Relaxed structures: Fm-3m LaP(100) on Pm-3m RbMnF3(100)

2 cells of LaP(100) on 1 of RbMnF3(100), with [010] along [011]; the film is strained by −1.8% and −1.8% in the plane and +0.7% along its normal. The learned potential PET-MAD placed the film on the substrate, for up to three pairs of terminations. DFT then relaxed up to 6 Å on each side of the interface, with the rest of the substrate held and the rest of the film rigid, and the same atoms of each slab alone.

The interface (30 F, 16 La, 10 Mn, 16 P and 10 Rb atoms), relaxed in r2SCAN+rVV10:
82
Lattice="5.9398 0 0 0 5.9398 0 0 0 56" pbc="T T F"
F 5.937 0.001 7.149
Rb 2.974 0.003 7.204
Rb -0.001 2.969 7.205
F 2.97 2.969 7.15
F 1.486 1.484 9.13
F 4.454 1.485 9.131
Mn 2.968 2.968 9.111
F 1.483 4.454 9.129
F 4.457 4.453 9.131
Mn 5.939 5.938 9.111
F 2.97 2.97 11.129
F 0 5.939 11.128
Rb 2.969 0.001 11.151
Rb 5.939 2.97 11.153
Mn 0 0 13.132
F 1.485 1.485 13.132
F 4.455 1.485 13.132
Mn 2.97 2.97 13.132
F 1.485 4.455 13.132
F 4.455 4.455 13.132
F 0 0 15.232
Rb 2.97 0 15.232
Rb 0 2.97 15.232
F 2.97 2.97 15.232
Mn 0 0 17.332
F 1.485 1.485 17.332
F 4.455 1.485 17.332
Mn 2.97 2.97 17.332
F 1.485 4.455 17.332
F 4.455 4.455 17.332
F 0 0 19.432
Rb 2.97 0 19.432
Rb 0 2.97 19.432
F 2.97 2.97 19.432
Mn 0.001 0 21.537
F 1.481 1.49 21.497
F 4.451 1.479 21.496
Mn 2.971 2.97 21.537
F 4.461 4.45 21.496
F 1.491 4.46 21.497
Rb 2.97 -0.001 23.487
Rb 0.003 2.97 23.487
F 0.002 0 23.649
F 2.974 2.969 23.649
F 1.89 1.085 25.72
F 4.862 1.888 25.721
F 1.088 4.054 25.719
F 4.055 4.859 25.721
Mn 0.004 0 25.797
Mn 2.975 2.97 25.797
La 0.005 2.968 27.976
La 2.975 5.938 27.976
P 2.975 2.969 28.25
P 0.005 5.938 28.25
P 0.006 2.969 31.08
La 2.976 2.969 31.148
La 0.006 5.939 31.148
P 2.976 5.939 31.08
La 0.007 2.969 34.165
P 2.977 2.969 34.165
P 0.007 5.939 34.165
La 2.977 5.939 34.165
P 0.007 2.969 37.211
La 2.977 2.969 37.211
La 0.007 5.939 37.211
P 2.977 5.939 37.211
La 0.007 2.969 40.257
P 2.977 2.969 40.257
P 0.007 5.939 40.257
La 2.977 5.939 40.257
P 0.007 2.969 43.302
La 2.977 2.969 43.302
La 0.007 5.939 43.302
P 2.977 5.939 43.302
P 0.005 0.005 46.327
La 2.98 0.005 46.296
La 0.01 2.975 46.296
P 2.975 2.975 46.327
La 0.012 0.009 49.256
P 2.981 0.009 49.307
P 0.012 2.979 49.307
La 2.982 2.979 49.256

The strained slab of Fm-3m LaP(100) alone (16 La and 16 P atoms), relaxed in r2SCAN+rVV10:
32
Lattice="5.9398 0 0 0 5.9398 0 0 0 34.56" pbc="T T F"
La 0.017 2.963 6.697
P 2.987 2.964 6.684
P 0.018 5.934 6.684
La 2.986 5.933 6.697
P 0.016 2.962 9.667
La 2.986 2.961 9.671
La 0.016 5.931 9.671
P 2.986 5.932 9.667
La 0.015 2.958 12.712
P 2.985 2.958 12.712
P 0.015 5.928 12.712
La 2.985 5.928 12.712
P 0.015 2.958 15.758
La 2.985 2.958 15.758
La 0.015 5.928 15.758
P 2.985 5.928 15.758
La 0.015 2.958 18.803
P 2.985 2.958 18.803
P 0.015 5.928 18.803
La 2.985 5.928 18.803
P 0.015 2.958 21.849
La 2.985 2.958 21.849
La 0.015 5.928 21.849
P 2.985 5.928 21.849
La 0.018 2.964 24.843
La 2.988 5.934 24.843
P 2.983 2.964 24.874
P 0.013 5.934 24.874
La 2.99 2.968 27.803
La 0.02 5.938 27.803
P 0.019 2.968 27.854
P 2.989 5.938 27.854

The interface (30 F, 16 La, 10 Mn, 16 P and 10 Rb atoms), relaxed in r2SCAN+rVV10:
82
Lattice="5.9398 0 0 0 5.9398 0 0 0 56" pbc="T T F"
F 4.606 1.336 6.801
F 1.64 1.644 6.801
F 4.3 4.301 6.801
F 1.327 4.615 6.8
Mn 2.978 2.962 6.911
Mn 5.931 5.936 6.91
Rb 2.966 0 8.822
Rb 0.004 2.971 8.822
F 5.935 0 8.913
F 2.972 2.969 8.915
F 1.486 1.484 10.893
F 4.451 1.486 10.895
Mn 2.969 2.968 10.909
F 1.484 4.454 10.893
F 4.456 4.455 10.895
Mn 5.937 5.938 10.908
F 0 0 12.9
Rb 2.97 0 12.9
Rb 0 2.97 12.9
F 2.97 2.97 12.9
Mn 0 0 15
F 1.485 1.485 15
F 4.455 1.485 15
Mn 2.97 2.97 15
F 1.485 4.455 15
F 4.455 4.455 15
F 0 0 17.1
Rb 2.97 0 17.1
Rb 0 2.97 17.1
F 2.97 2.97 17.1
Mn 0 0 19.2
F 1.485 1.485 19.2
F 4.455 1.485 19.2
Mn 2.97 2.97 19.2
F 1.485 4.455 19.2
F 4.455 4.455 19.2
F 0 0 21.31
Rb 2.97 0 21.277
Rb 0 2.97 21.277
F 2.97 2.97 21.309
F 1.485 1.485 23.349
F 4.455 1.485 23.349
F 1.485 4.455 23.349
F 4.455 4.455 23.349
Mn 0 0 23.437
Mn 2.97 2.97 23.437
Rb 2.97 0 25.24
Rb 0 2.97 25.241
F 0.001 0 25.572
F 2.97 2.97 25.573
La 0.001 0 28.34
La 2.97 2.97 28.34
P 2.971 0 28.425
P 0.001 2.97 28.425
P 0.001 0 31.37
La 2.971 0 31.402
La 0.001 2.97 31.402
P 2.971 2.97 31.37
La 0.001 0.001 34.437
P 2.971 0.001 34.437
P 0.001 2.97 34.437
La 2.971 2.97 34.437
P 0.001 0.001 37.483
La 2.971 0.001 37.483
La 0.001 2.97 37.483
P 2.971 2.97 37.483
La 0.001 0.001 40.528
P 2.971 0.001 40.528
P 0.001 2.97 40.528
La 2.971 2.97 40.528
P 0.001 0.001 43.574
La 2.971 0.001 43.574
La 0.001 2.97 43.574
P 2.971 2.97 43.574
La 0.005 0.007 46.568
P 2.97 0.006 46.599
P 0 2.976 46.599
La 2.975 2.977 46.568
La 2.977 0.011 49.528
La 0.007 2.98 49.528
P 0.006 0.011 49.579
P 2.976 2.981 49.579
